Relaxed structures from a DFT study of an adlayer of N(CH3)2 on Al-terminated γ-TiAl(110)

They can include metastable forms and reference structures, such as a clean host or a free molecule. Learned potentials proposed many of the starting structures, and made any amorphous part.

A slab (Al48C10H30N5Ti36), relaxed in rev-vdW-DF2 with the first 48 atoms held:
129
Lattice="12.1905 0 0 -4.0635 11.2331 0 0 0 27.5" pbc="T T F"
Al 0 1.404 6
Al 4.064 1.404 6
Al 8.127 1.404 6
Al 0 4.212 6
Al 4.064 4.212 6
Al 8.127 4.212 6
Al 0 7.021 6
Al 4.064 7.021 6
Al 8.127 7.021 6
Al 0 9.829 6
Al 4.064 9.829 6
Al 8.127 9.829 6
Ti 2.032 0 7.404
Ti 6.095 0 7.404
Ti 10.159 0 7.404
Ti 2.032 2.808 7.404
Ti 6.095 2.808 7.404
Ti 10.159 2.808 7.404
Ti -2.032 5.617 7.404
Ti 2.032 5.617 7.404
Ti 6.095 5.617 7.404
Ti -2.032 8.425 7.404
Ti 2.032 8.425 7.404
Ti 6.095 8.425 7.404
Al 0 1.404 8.808
Al 4.064 1.404 8.808
Al 8.127 1.404 8.808
Al 0 4.212 8.808
Al 4.064 4.212 8.808
Al 8.127 4.212 8.808
Al 0 7.021 8.808
Al 4.064 7.021 8.808
Al 8.127 7.021 8.808
Al 0 9.829 8.808
Al 4.064 9.829 8.808
Al 8.127 9.829 8.808
Ti 2.032 0 10.212
Ti 6.095 0 10.212
Ti 10.159 0 10.212
Ti 2.032 2.808 10.212
Ti 6.095 2.808 10.212
Ti 10.159 2.808 10.212
Ti -2.032 5.617 10.212
Ti 2.032 5.617 10.212
Ti 6.095 5.617 10.212
Ti -2.032 8.425 10.212
Ti 2.032 8.425 10.212
Ti 6.095 8.425 10.212
Al -0.023 1.389 11.635
Al 8.132 1.409 11.579
Al -0.017 4.202 11.618
Al 4.072 4.207 11.645
Al 8.13 4.239 11.599
Al 0.01 7.035 11.624
Al 4.039 6.984 11.621
Al 8.147 7.065 11.636
Al 4.061 9.808 11.597
Al 0.033 9.857 11.645
Al 4.076 1.386 11.654
Al 8.103 9.812 11.655
Ti 10.107 2.809 12.912
Ti 2.053 2.784 12.989
Ti 6.118 2.804 13.038
Ti 1.943 5.581 12.981
Ti -2.024 5.658 13.041
Ti 6.177 5.657 12.965
Ti 5.938 8.405 13.012
Ti -1.907 8.488 13.006
Ti -2.143 11.227 13.022
Ti 2.167 11.213 12.974
Ti 2.079 8.408 13.089
Ti 6.06 11.199 13.052
Al 8.155 1.439 14.283
Al 8.148 4.237 14.313
Al 4.061 1.421 14.427
Al -0.037 4.194 14.444
Al 4.052 4.173 14.422
Al 0.024 7.024 14.376
Al 8.128 7.03 14.423
Al -0.085 1.407 14.473
Al 4.053 6.937 14.468
Al 8.077 9.821 14.489
Al 0.114 9.864 14.49
Al 4.078 9.823 14.698
N 4.133 0.081 15.929
N -0.214 2.826 15.946
N 4.097 5.513 15.939
N 8.192 8.371 15.926
H 9.857 2.859 16.107
H -1.882 8.427 16.123
H 6.243 0.189 16.197
H 6.209 5.537 16.169
H 2 5.477 16.276
H 6.098 8.37 16.32
H -2.029 11.205 16.256
H 1.863 2.751 16.355
N 4.107 9.905 16.552
H 9.427 0.348 16.652
C -2.773 8.283 16.748
C 2.967 0.053 16.834
C 5.324 0.262 16.788
C 10.742 2.909 16.754
C 5.308 5.391 16.779
H 2.823 8.268 16.814
C 0.909 2.776 16.901
C 2.937 5.436 16.85
C 7.05 8.357 16.865
H 5.361 4.385 17.239
H 9.488 7.291 17.233
H 5.29 1.249 17.286
H 10.71 3.861 17.316
C 4.752 10.946 17.312
H 2.937 0.972 17.444
H 2.97 4.494 17.422
C 3.467 8.938 17.406
H 0.831 1.875 17.535
H 10.701 2.078 17.48
H 7.099 7.463 17.511
H -2.792 9.052 17.539
H 7.091 9.246 17.518
H -1.019 10.429 17.525
H 0.891 3.657 17.565
H 5.289 6.138 17.59
H 2.952 6.266 17.575
H 1.281 10.718 17.571
H 8.084 0.367 17.841
H 4.204 8.317 17.966
H 5.424 10.535 18.096
H 2.825 9.418 18.175

A slab (Al48C10H30N5Ti36), relaxed in rev-vdW-DF2 with the first 48 atoms held:
129
Lattice="12.1905 0 0 -4.0635 11.2331 0 0 0 27.5" pbc="T T F"
Al 0 1.404 6
Al 4.064 1.404 6
Al 8.127 1.404 6
Al 0 4.212 6
Al 4.064 4.212 6
Al 8.127 4.212 6
Al 0 7.021 6
Al 4.064 7.021 6
Al 8.127 7.021 6
Al 0 9.829 6
Al 4.064 9.829 6
Al 8.127 9.829 6
Ti 2.032 0 7.404
Ti 6.095 0 7.404
Ti 10.159 0 7.404
Ti 2.032 2.808 7.404
Ti 6.095 2.808 7.404
Ti 10.159 2.808 7.404
Ti -2.032 5.617 7.404
Ti 2.032 5.617 7.404
Ti 6.095 5.617 7.404
Ti -2.032 8.425 7.404
Ti 2.032 8.425 7.404
Ti 6.095 8.425 7.404
Al 0 1.404 8.808
Al 4.064 1.404 8.808
Al 8.127 1.404 8.808
Al 0 4.212 8.808
Al 4.064 4.212 8.808
Al 8.127 4.212 8.808
Al 0 7.021 8.808
Al 4.064 7.021 8.808
Al 8.127 7.021 8.808
Al 0 9.829 8.808
Al 4.064 9.829 8.808
Al 8.127 9.829 8.808
Ti 2.032 0 10.212
Ti 6.095 0 10.212
Ti 10.159 0 10.212
Ti 2.032 2.808 10.212
Ti 6.095 2.808 10.212
Ti 10.159 2.808 10.212
Ti -2.032 5.617 10.212
Ti 2.032 5.617 10.212
Ti 6.095 5.617 10.212
Ti -2.032 8.425 10.212
Ti 2.032 8.425 10.212
Ti 6.095 8.425 10.212
Al -0.02 1.361 11.627
Al 4.082 1.43 11.625
Al 8.127 1.422 11.605
Al 0 4.194 11.605
Al 4.045 4.186 11.625
Al 8.147 4.255 11.628
Al 0.022 7.025 11.601
Al 4.04 7.021 11.627
Al 0.023 9.829 11.627
Al 4.041 9.824 11.601
Al 8.123 7.031 11.674
Al 8.131 9.818 11.674
Ti 6.075 0.032 13.04
Ti 1.924 2.746 12.973
Ti 10.159 2.808 13.045
Ti 6.203 2.87 12.973
Ti -1.941 5.642 12.952
Ti 2.052 5.585 13.04
Ti 5.969 5.631 13.016
Ti 2.032 8.425 13.014
Ti -1.905 11.218 13.016
Ti 6.004 11.207 12.952
Ti -1.977 8.437 13.08
Ti 6.04 8.412 13.08
Al 8.124 1.426 14.338
Al 0.003 4.19 14.338
Al 0.052 6.99 14.308
Al 4.011 9.859 14.309
Al 4.095 1.431 14.429
Al 4.032 4.185 14.429
Al -0.021 1.369 14.452
Al 8.148 4.246 14.453
Al 8.122 7.045 14.473
Al 8.131 9.803 14.472
Al 4.021 7.025 14.671
Al 0.042 9.824 14.67
N 4.063 2.808 15.913
N 8.252 5.633 15.927
N 8.002 11.214 15.927
H -1.817 5.644 16.093
H 5.88 11.206 16.093
H 1.958 2.7 16.196
H 6.167 2.917 16.198
H 6.159 5.696 16.343
H -2.096 11.15 16.343
N 3.884 7.152 16.514
N 0.178 9.692 16.513
C 10.829 0.007 16.74
C 9.488 5.608 16.74
H 2.225 5.866 16.656
H -1.455 8.386 16.716
H 5.517 8.456 16.725
H 1.836 10.978 16.663
C 2.876 2.77 16.796
C 5.249 2.844 16.797
C 7.119 5.696 16.878
C -3.056 11.151 16.877
H 10.787 0.929 17.348
H 9.531 4.685 17.347
C 2.853 6.508 17.295
C 4.685 8.046 17.319
C -0.623 8.793 17.312
C 1.207 10.333 17.298
H 5.3 1.932 17.415
H 2.826 3.68 17.417
H 9.514 6.474 17.425
H 6.739 10.373 17.424
H 2.935 1.898 17.47
H 5.187 3.714 17.473
H 7.186 6.619 17.479
H -3.123 10.227 17.479
H 0.974 0.775 17.572
H 7.154 4.838 17.571
H -0.034 7.936 17.705
H 4.095 8.902 17.716
H 2.184 7.245 17.787
H 1.875 9.593 17.788
H 3.284 5.882 18.108
H 0.775 10.956 18.113
H 5.115 7.525 18.2
H -1.054 9.309 18.197

A slab (Al48C12H36N6Ti36), relaxed in rev-vdW-DF2 with the first 48 atoms held:
138
Lattice="12.1905 0 0 -4.0635 11.2331 0 0 0 27.5" pbc="T T F"
Al 0 1.404 6
Al 4.064 1.404 6
Al 8.127 1.404 6
Al 0 4.212 6
Al 4.064 4.212 6
Al 8.127 4.212 6
Al 0 7.021 6
Al 4.064 7.021 6
Al 8.127 7.021 6
Al 0 9.829 6
Al 4.064 9.829 6
Al 8.127 9.829 6
Ti 2.032 0 7.404
Ti 6.095 0 7.404
Ti 10.159 0 7.404
Ti 2.032 2.808 7.404
Ti 6.095 2.808 7.404
Ti 10.159 2.808 7.404
Ti -2.032 5.617 7.404
Ti 2.032 5.617 7.404
Ti 6.095 5.617 7.404
Ti -2.032 8.425 7.404
Ti 2.032 8.425 7.404
Ti 6.095 8.425 7.404
Al 0 1.404 8.808
Al 4.064 1.404 8.808
Al 8.127 1.404 8.808
Al 0 4.212 8.808
Al 4.064 4.212 8.808
Al 8.127 4.212 8.808
Al 0 7.021 8.808
Al 4.064 7.021 8.808
Al 8.127 7.021 8.808
Al 0 9.829 8.808
Al 4.064 9.829 8.808
Al 8.127 9.829 8.808
Ti 2.032 0 10.212
Ti 6.095 0 10.212
Ti 10.159 0 10.212
Ti 2.032 2.808 10.212
Ti 6.095 2.808 10.212
Ti 10.159 2.808 10.212
Ti -2.032 5.617 10.212
Ti 2.032 5.617 10.212
Ti 6.095 5.617 10.212
Ti -2.032 8.425 10.212
Ti 2.032 8.425 10.212
Ti 6.095 8.425 10.212
Al -0.018 1.377 11.633
Al 8.13 1.411 11.569
Al -0.021 4.194 11.601
Al 8.138 4.25 11.602
Al 0.009 7.037 11.606
Al 4.022 6.976 11.64
Al 8.16 7.069 11.65
Al 4.051 9.793 11.6
Al 0.039 9.862 11.632
Al 4.078 1.397 11.651
Al 4.066 4.229 11.654
Al 8.107 9.796 11.659
Ti 10.115 2.808 12.895
Ti 2.039 2.808 12.973
Ti 6.129 2.833 13.025
Ti 1.852 5.6 13.019
Ti 6.211 5.679 12.991
Ti 5.907 8.388 13.033
Ti -1.841 8.465 13.031
Ti -2.112 11.199 13.001
Ti 2.17 11.214 12.959
Ti 6.04 11.181 13.03
Ti -1.982 5.661 13.052
Ti 2.034 8.398 13.11
Al 8.154 1.444 14.255
Al 8.179 4.238 14.317
Al -0.068 1.367 14.426
Al 4.061 1.445 14.402
Al 4.047 4.173 14.403
Al 8.056 9.839 14.444
Al -0.067 4.131 14.453
Al 3.981 6.933 14.488
Al 8.229 7.035 14.456
Al 0.134 9.912 14.48
Al 0.019 7.024 14.735
Al 4.027 9.83 14.733
N 4.181 0.138 15.923
N -0.199 2.723 15.935
N 4.11 5.48 15.931
N 8.112 8.438 15.892
H 6.278 0.37 16.126
H 9.877 2.737 16.138
H 6.227 5.565 16.116
H 6.018 8.206 16.129
H 2.095 0.019 16.282
H 1.885 2.668 16.303
H 2.019 5.413 16.33
H -1.989 8.614 16.251
N -0.076 6.97 16.588
N 4.094 9.959 16.59
H 8.745 0.743 16.657
H -1.349 5.304 16.664
C 5.343 5.367 16.738
C 6.907 8.394 16.741
C 3.033 0.105 16.846
C 5.381 0.366 16.752
C 10.773 2.606 16.76
C -2.93 8.56 16.811
C 0.942 2.642 16.866
C 2.974 5.336 16.866
H 3.412 8.008 16.942
H 1.065 8.702 16.899
H 10.735 1.611 17.235
H 5.441 4.347 17.158
H 5.304 1.34 17.273
C -0.759 5.946 17.335
H 6.773 9.355 17.268
C 4.51 11.12 17.329
H 0.89 1.704 17.446
H 3.032 4.362 17.382
H -3.044 9.462 17.438
H 3.012 1.026 17.453
H 7.011 7.597 17.498
H 9.296 7.687 17.483
C 0.513 7.941 17.471
C 3.783 8.883 17.495
H -0.941 10.486 17.539
H 1.422 10.81 17.517
H 10.766 3.363 17.562
H 0.922 3.479 17.582
H 3.01 6.12 17.641
H 5.317 6.084 17.575
H -0.054 5.31 17.916
H 5.459 10.952 17.888
H 7.817 0.193 18.085
H -1.461 6.374 18.083
H -0.254 8.453 18.095
H 4.663 8.566 18.098
H 1.228 7.477 18.185
H 2.998 9.172 18.227

A slab (Al48C12H36N6Ti36), relaxed in rev-vdW-DF2 with the first 48 atoms held:
138
Lattice="12.1905 0 0 -4.0635 11.2331 0 0 0 27.5" pbc="T T F"
Al 0 1.404 6
Al 4.064 1.404 6
Al 8.127 1.404 6
Al 0 4.212 6
Al 4.064 4.212 6
Al 8.127 4.212 6
Al 0 7.021 6
Al 4.064 7.021 6
Al 8.127 7.021 6
Al 0 9.829 6
Al 4.064 9.829 6
Al 8.127 9.829 6
Ti 2.032 0 7.404
Ti 6.095 0 7.404
Ti 10.159 0 7.404
Ti 2.032 2.808 7.404
Ti 6.095 2.808 7.404
Ti 10.159 2.808 7.404
Ti -2.032 5.617 7.404
Ti 2.032 5.617 7.404
Ti 6.095 5.617 7.404
Ti -2.032 8.425 7.404
Ti 2.032 8.425 7.404
Ti 6.095 8.425 7.404
Al 0 1.404 8.808
Al 4.064 1.404 8.808
Al 8.127 1.404 8.808
Al 0 4.212 8.808
Al 4.064 4.212 8.808
Al 8.127 4.212 8.808
Al 0 7.021 8.808
Al 4.064 7.021 8.808
Al 8.127 7.021 8.808
Al 0 9.829 8.808
Al 4.064 9.829 8.808
Al 8.127 9.829 8.808
Ti 2.032 0 10.212
Ti 6.095 0 10.212
Ti 10.159 0 10.212
Ti 2.032 2.808 10.212
Ti 6.095 2.808 10.212
Ti 10.159 2.808 10.212
Ti -2.032 5.617 10.212
Ti 2.032 5.617 10.212
Ti 6.095 5.617 10.212
Ti -2.032 8.425 10.212
Ti 2.032 8.425 10.212
Ti 6.095 8.425 10.212
Al -0.023 1.369 11.628
Al 4.08 1.412 11.643
Al 8.134 1.432 11.594
Al 0 4.212 11.615
Al 4.033 4.184 11.633
Al 8.158 4.24 11.633
Al 4.056 6.993 11.594
Al 8.11 7.013 11.643
Al 0.023 7.056 11.629
Al 0.022 9.824 11.646
Al 4.064 9.829 11.591
Al 8.105 9.834 11.646
Ti 2.116 0.004 12.981
Ti 6.137 0.01 13.049
Ti 1.913 2.784 12.995
Ti 6.181 2.835 12.96
Ti -1.912 5.641 12.995
Ti 6.01 5.59 12.96
Ti -2.116 8.421 12.981
Ti 2.154 8.436 12.971
Ti 6.054 8.415 13.049
Ti 5.974 11.222 12.971
Ti 10.192 2.819 13.071
Ti 1.999 5.606 13.071
Al 8.136 1.456 14.309
Al 4.055 6.969 14.309
Al -0.022 1.36 14.426
Al 4.066 1.386 14.438
Al 8.125 7.038 14.438
Al 0.023 7.066 14.426
Al 0.061 9.842 14.439
Al 8.065 9.816 14.439
Al 4.028 4.181 14.454
Al 8.162 4.244 14.453
Al 0.001 4.213 14.695
Al 4.065 9.829 14.701
N 4.167 2.76 15.914
N 8.025 5.664 15.914
N 0.04 8.432 15.907
N 8.086 11.226 15.907
H 6.286 2.777 16.109
H 5.905 5.652 16.11
H 10.052 0.136 16.165
H 2.138 8.298 16.164
H -2.055 8.486 16.247
H -2.009 11.167 16.247
H 2.077 2.816 16.336
H 10.115 5.604 16.334
N 0.003 4.213 16.554
N 4.064 9.829 16.563
C 5.391 2.654 16.734
C 6.801 5.773 16.735
H 7.515 0.6 16.761
H 10.767 2.683 16.758
H 1.43 5.742 16.755
H 4.677 7.825 16.761
C -1.117 8.469 16.818
C 1.244 8.507 16.758
C -2.948 11.185 16.819
C 6.882 11.155 16.758
C 3.037 2.766 16.866
C 9.155 5.653 16.866
H 5.438 1.665 17.226
H 6.757 6.761 17.228
H 1.343 9.517 17.192
H 6.778 10.144 17.189
C -0.733 3.282 17.372
C 0.74 5.144 17.37
C 4.426 8.701 17.384
C 3.701 10.958 17.384
H 1.11 0.831 17.482
H 3.067 1.862 17.499
H 5.388 3.424 17.523
H 3.119 3.642 17.532
H 9.073 4.774 17.528
H 6.803 5.001 17.523
H 9.128 6.555 17.502
H -1.109 7.589 17.48
H -1.061 9.366 17.458
H -3.006 10.287 17.456
H 11.018 0.641 17.588
H 1.175 7.785 17.587
H -0.057 2.592 17.925
H 0.065 5.835 17.923
H 5.31 8.909 18.027
H 2.816 10.75 18.025
H 8.584 0.023 18.074
H -1.335 3.799 18.148
H 1.343 4.627 18.146
H 3.606 8.402 18.073

A slab (Al48C12H36N6Ti36), relaxed in rev-vdW-DF2 with the first 48 atoms held:
138
Lattice="12.1905 0 0 -4.0635 11.2331 0 0 0 27.5" pbc="T T F"
Al 0 1.404 6
Al 4.064 1.404 6
Al 8.127 1.404 6
Al 0 4.212 6
Al 4.064 4.212 6
Al 8.127 4.212 6
Al 0 7.021 6
Al 4.064 7.021 6
Al 8.127 7.021 6
Al 0 9.829 6
Al 4.064 9.829 6
Al 8.127 9.829 6
Ti 2.032 0 7.404
Ti 6.095 0 7.404
Ti 10.159 0 7.404
Ti 2.032 2.808 7.404
Ti 6.095 2.808 7.404
Ti 10.159 2.808 7.404
Ti -2.032 5.617 7.404
Ti 2.032 5.617 7.404
Ti 6.095 5.617 7.404
Ti -2.032 8.425 7.404
Ti 2.032 8.425 7.404
Ti 6.095 8.425 7.404
Al 0 1.404 8.808
Al 4.064 1.404 8.808
Al 8.127 1.404 8.808
Al 0 4.212 8.808
Al 4.064 4.212 8.808
Al 8.127 4.212 8.808
Al 0 7.021 8.808
Al 4.064 7.021 8.808
Al 8.127 7.021 8.808
Al 0 9.829 8.808
Al 4.064 9.829 8.808
Al 8.127 9.829 8.808
Ti 2.032 0 10.212
Ti 6.095 0 10.212
Ti 10.159 0 10.212
Ti 2.032 2.808 10.212
Ti 6.095 2.808 10.212
Ti 10.159 2.808 10.212
Ti -2.032 5.617 10.212
Ti 2.032 5.617 10.212
Ti 6.095 5.617 10.212
Ti -2.032 8.425 10.212
Ti 2.032 8.425 10.212
Ti 6.095 8.425 10.212
Al -0.022 1.407 11.643
Al 4.086 1.401 11.643
Al 8.127 1.404 11.569
Al -0.03 4.194 11.63
Al 8.132 4.24 11.602
Al 0 7.021 11.624
Al 4.041 6.971 11.629
Al 8.149 7.07 11.629
Al 0.03 9.848 11.63
Al 4.058 9.802 11.602
Al 4.084 4.223 11.651
Al 8.107 9.819 11.651
Ti 10.059 2.823 12.943
Ti 2.132 11.218 12.943
Ti 1.968 0.001 12.985
Ti 2.095 2.807 12.985
Ti 6.137 2.828 13.037
Ti 1.91 5.571 12.993
Ti 6.241 5.654 13.006
Ti 5.95 8.387 13.006
Ti -1.91 8.471 12.993
Ti 6.053 11.213 13.037
Ti 10.133 5.652 13.068
Ti 2.058 8.39 13.068
Al 8.127 1.404 14.248
Al -0.02 1.379 14.419
Al 4.082 1.43 14.419
Al 4.113 4.191 14.442
Al 0 7.021 14.385
Al 4.029 6.957 14.444
Al 8.162 7.084 14.444
Al 8.077 9.85 14.442
Al -0.11 4.176 14.475
Al 0.11 9.865 14.475
Al 8.144 4.217 14.669
Al 4.047 9.824 14.669
N 4.158 0.086 15.916
N -0.094 2.722 15.916
N 4.021 5.578 15.923
N 8.168 8.463 15.923
H 6.263 0.212 16.178
H 9.991 2.598 16.178
H 1.918 5.428 16.19
H 6.126 5.635 16.24
H 6.063 8.403 16.238
H -1.92 8.614 16.192
H 2.066 0.024 16.27
H 1.997 2.783 16.27
N 8.169 4.172 16.525
N 4.022 9.871 16.525
H 9.201 0.401 16.721
H 7.05 2.411 16.723
H 9.418 5.845 16.702
H 2.775 8.197 16.704
C 3.008 0.077 16.834
C 5.347 0.242 16.775
C 10.907 2.567 16.775
C 1.056 2.73 16.834
C 2.835 5.468 16.794
C 5.198 5.548 16.816
C 6.991 8.491 16.816
C -2.837 8.574 16.795
H 5.29 1.201 17.323
H 10.963 1.608 17.322
C 7.586 3.143 17.345
C 8.805 5.18 17.331
C 3.387 8.862 17.332
C 4.605 10.901 17.344
H 2.911 4.554 17.404
H 5.219 4.593 17.37
H 6.967 9.446 17.369
H -2.914 9.489 17.404
H 3.015 0.99 17.453
H 1.048 1.817 17.452
H 10.871 3.379 17.521
H 0.986 3.592 17.52
H 2.771 6.322 17.488
H -2.774 7.722 17.49
H -0.985 10.448 17.519
H 1.32 10.663 17.52
H 5.141 6.365 17.555
H 7.049 7.674 17.554
H 7.9 0.21 17.938
H 8.354 2.6 17.938
H 8.069 5.798 17.894
H 4.124 8.246 17.895
H 6.862 3.551 18.083
H 9.478 4.74 18.098
H 2.715 9.302 18.099
H 5.331 10.495 18.081

A slab (Al48C12H36N6Ti36), relaxed in rev-vdW-DF2 with the first 48 atoms held:
138
Lattice="12.1905 0 0 -4.0635 11.2331 0 0 0 27.5" pbc="T T F"
Al 0 1.404 6
Al 4.064 1.404 6
Al 8.127 1.404 6
Al 0 4.212 6
Al 4.064 4.212 6
Al 8.127 4.212 6
Al 0 7.021 6
Al 4.064 7.021 6
Al 8.127 7.021 6
Al 0 9.829 6
Al 4.064 9.829 6
Al 8.127 9.829 6
Ti 2.032 0 7.404
Ti 6.095 0 7.404
Ti 10.159 0 7.404
Ti 2.032 2.808 7.404
Ti 6.095 2.808 7.404
Ti 10.159 2.808 7.404
Ti -2.032 5.617 7.404
Ti 2.032 5.617 7.404
Ti 6.095 5.617 7.404
Ti -2.032 8.425 7.404
Ti 2.032 8.425 7.404
Ti 6.095 8.425 7.404
Al 0 1.404 8.808
Al 4.064 1.404 8.808
Al 8.127 1.404 8.808
Al 0 4.212 8.808
Al 4.064 4.212 8.808
Al 8.127 4.212 8.808
Al 0 7.021 8.808
Al 4.064 7.021 8.808
Al 8.127 7.021 8.808
Al 0 9.829 8.808
Al 4.064 9.829 8.808
Al 8.127 9.829 8.808
Ti 2.032 0 10.212
Ti 6.095 0 10.212
Ti 10.159 0 10.212
Ti 2.032 2.808 10.212
Ti 6.095 2.808 10.212
Ti 10.159 2.808 10.212
Ti -2.032 5.617 10.212
Ti 2.032 5.617 10.212
Ti 6.095 5.617 10.212
Ti -2.032 8.425 10.212
Ti 2.032 8.425 10.212
Ti 6.095 8.425 10.212
Al -0.007 1.387 11.599
Al 4.046 1.425 11.631
Al 0 4.213 11.574
Al 4.041 4.215 11.64
Al 8.15 4.21 11.64
Al 0.008 7.037 11.599
Al 8.145 7 11.631
Al 8.145 9.802 11.603
Al -0.018 9.856 11.603
Al 8.145 1.38 11.652
Al 4.046 7.045 11.652
Al 4.064 9.829 11.684
Ti 1.929 2.805 12.942
Ti -1.928 5.619 12.942
Ti 2.001 0.015 13.031
Ti 6.01 0.017 13.007
Ti 6.15 2.811 12.975
Ti 6.04 5.614 12.975
Ti -2.001 8.41 13.031
Ti 6.179 8.409 13.007
Ti 1.93 8.457 13.019
Ti 6.198 11.201 13.019
Ti 10.206 2.776 13.052
Ti 1.986 5.649 13.052
Al 0.001 4.212 14.271
Al 8.16 9.765 14.321
Al -0.033 9.893 14.321
Al 8.144 1.443 14.443
Al 4.053 4.24 14.409
Al 8.138 4.185 14.409
Al 4.046 6.982 14.443
Al 3.963 1.456 14.464
Al 8.227 6.969 14.463
Al 0.044 1.385 14.685
Al -0.041 7.04 14.685
Al 4.063 9.829 14.708
N 3.942 2.91 15.911
N 8.248 5.515 15.91
N 8.073 0.164 15.984
N 4.118 8.261 15.985
H 1.837 3.067 16.109
H -1.838 5.361 16.108
H 5.957 0.178 16.235
H 6.234 8.248 16.236
H 6.023 2.858 16.308
H 6.167 5.565 16.306
H 10.178 0.228 16.355
H 2.014 8.195 16.358
N 0.114 1.276 16.542
N -0.112 7.149 16.542
H -1.104 9.009 16.602
H -2.955 10.65 16.602
C 2.731 3.055 16.739
C 9.46 5.372 16.738
C 6.872 0.214 16.843
C 5.319 8.211 16.844
C 9.229 0.397 16.878
C 5.071 2.923 16.853
H -0.876 3.102 16.873
H 0.877 5.323 16.873
C 7.118 5.501 16.852
C 2.963 8.027 16.88
H 9.215 1.444 17.233
H 2.979 6.981 17.236
C 0.671 0.168 17.281
H 2.781 3.996 17.319
H 9.411 4.43 17.318
C -0.669 8.257 17.281
H 6.883 1.141 17.437
C -0.364 2.304 17.435
H 5.055 3.852 17.449
H 7.136 4.572 17.448
C 0.365 6.121 17.435
H 5.31 7.284 17.438
H 2.651 2.216 17.452
H 9.538 6.21 17.451
H 4.987 2.078 17.557
H 7.202 6.345 17.557
H 5.328 9.053 17.553
H 2.8 10.605 17.552
H 3.019 8.675 17.77
H 5.109 10.983 17.768
H 0.095 8.764 17.914
H 8.033 10.893 17.912
H 1.482 0.488 17.972
H 0.457 2.772 18.021
H -0.456 5.653 18.021
H -1.482 7.937 17.971
H 11.109 1.905 18.183
H 1.082 6.52 18.183

A slab (Al48C14H42N7Ti36), relaxed in rev-vdW-DF2 with the first 48 atoms held:
147
Lattice="12.1905 0 0 -4.0635 11.2331 0 0 0 27.5" pbc="T T F"
Al 0 1.404 6
Al 4.064 1.404 6
Al 8.127 1.404 6
Al 0 4.212 6
Al 4.064 4.212 6
Al 8.127 4.212 6
Al 0 7.021 6
Al 4.064 7.021 6
Al 8.127 7.021 6
Al 0 9.829 6
Al 4.064 9.829 6
Al 8.127 9.829 6
Ti 2.032 0 7.404
Ti 6.095 0 7.404
Ti 10.159 0 7.404
Ti 2.032 2.808 7.404
Ti 6.095 2.808 7.404
Ti 10.159 2.808 7.404
Ti -2.032 5.617 7.404
Ti 2.032 5.617 7.404
Ti 6.095 5.617 7.404
Ti -2.032 8.425 7.404
Ti 2.032 8.425 7.404
Ti 6.095 8.425 7.404
Al 0 1.404 8.808
Al 4.064 1.404 8.808
Al 8.127 1.404 8.808
Al 0 4.212 8.808
Al 4.064 4.212 8.808
Al 8.127 4.212 8.808
Al 0 7.021 8.808
Al 4.064 7.021 8.808
Al 8.127 7.021 8.808
Al 0 9.829 8.808
Al 4.064 9.829 8.808
Al 8.127 9.829 8.808
Ti 2.032 0 10.212
Ti 6.095 0 10.212
Ti 10.159 0 10.212
Ti 2.032 2.808 10.212
Ti 6.095 2.808 10.212
Ti 10.159 2.808 10.212
Ti -2.032 5.617 10.212
Ti 2.032 5.617 10.212
Ti 6.095 5.617 10.212
Ti -2.032 8.425 10.212
Ti 2.032 8.425 10.212
Ti 6.095 8.425 10.212
Al -0.022 1.4 11.644
Al 4.085 1.409 11.644
Al 8.127 1.405 11.558
Al -0.035 4.184 11.616
Al 8.137 4.255 11.605
Al 0 7.021 11.604
Al 4.027 6.968 11.643
Al 8.164 7.075 11.643
Al 4.053 9.788 11.605
Al 0.034 9.858 11.616
Al 4.076 4.239 11.657
Al 8.114 9.804 11.657
Ti 10.05 2.828 12.933
Ti 2.141 11.216 12.933
Ti 2.083 2.827 12.978
Ti 6.146 2.849 13.017
Ti 1.835 5.591 13.017
Ti 6.258 5.675 13.021
Ti 5.932 8.37 13.022
Ti -1.835 8.453 13.017
Ti -2.084 11.217 12.978
Ti 6.043 11.195 13.017
Ti -2.018 5.654 13.082
Ti 2.018 8.39 13.082
Al 8.126 1.406 14.223
Al -0.033 1.363 14.403
Al 4.094 1.449 14.402
Al 4.12 4.186 14.421
Al 8.072 9.858 14.419
Al -0.121 4.132 14.464
Al 3.943 6.961 14.456
Al 8.247 7.085 14.457
Al 0.12 9.914 14.464
Al 8.173 4.23 14.686
Al -0.001 7.023 14.745
Al 4.013 9.816 14.69
N 4.192 0.127 15.917
N -0.131 2.688 15.918
N 4.025 5.55 15.897
N 8.163 8.496 15.898
H 6.293 0.264 16.153
H 9.956 2.56 16.152
H 1.941 5.289 16.202
H 6.118 5.749 16.166
H 6.07 8.29 16.157
H -1.944 8.753 16.212
H 2.103 0.099 16.27
H 1.957 2.713 16.273
N 8.064 4.143 16.541
N 4.126 9.916 16.543
H 8.987 0.618 16.6
H 7.231 2.225 16.611
N 0.004 7.027 16.602
C 3.042 0.158 16.836
C 5.386 0.315 16.761
C 10.863 2.503 16.761
C 1.017 2.655 16.838
H -0.964 5.179 16.829
C 2.864 5.362 16.787
C 5.218 5.57 16.764
C 6.966 8.48 16.757
C -2.871 8.687 16.793
H 0.981 8.871 16.816
H 8.908 6.029 16.89
H 3.319 8.018 16.91
H 5.332 1.295 17.268
H 10.912 1.522 17.266
C 7.564 3.023 17.288
H 5.326 4.6 17.278
H 6.85 9.455 17.261
C 4.613 11.048 17.282
H 3.06 1.092 17.422
H 0.997 1.721 17.423
H 3.002 4.443 17.383
C 8.453 5.194 17.442
C -0.483 5.961 17.435
C 0.498 8.094 17.427
H -3.01 9.61 17.381
H 10.81 3.279 17.544
H 2.769 6.202 17.495
H 5.116 6.354 17.532
H 7.066 7.704 17.534
H -2.782 7.851 17.507
C 3.756 8.867 17.454
H -0.967 10.553 17.549
H 1.379 10.771 17.543
H 0.963 3.493 17.551
H 6.697 3.294 17.93
H 5.494 10.795 17.913
H 7.908 0.219 17.976
H 8.333 2.606 17.974
H 0.332 5.498 18.037
H 7.591 5.584 18.028
H 4.624 8.499 18.045
H -0.312 8.564 18.03
H 9.195 4.842 18.189
H -1.233 6.323 18.169
H 1.249 7.733 18.161
H 3.006 9.211 18.197
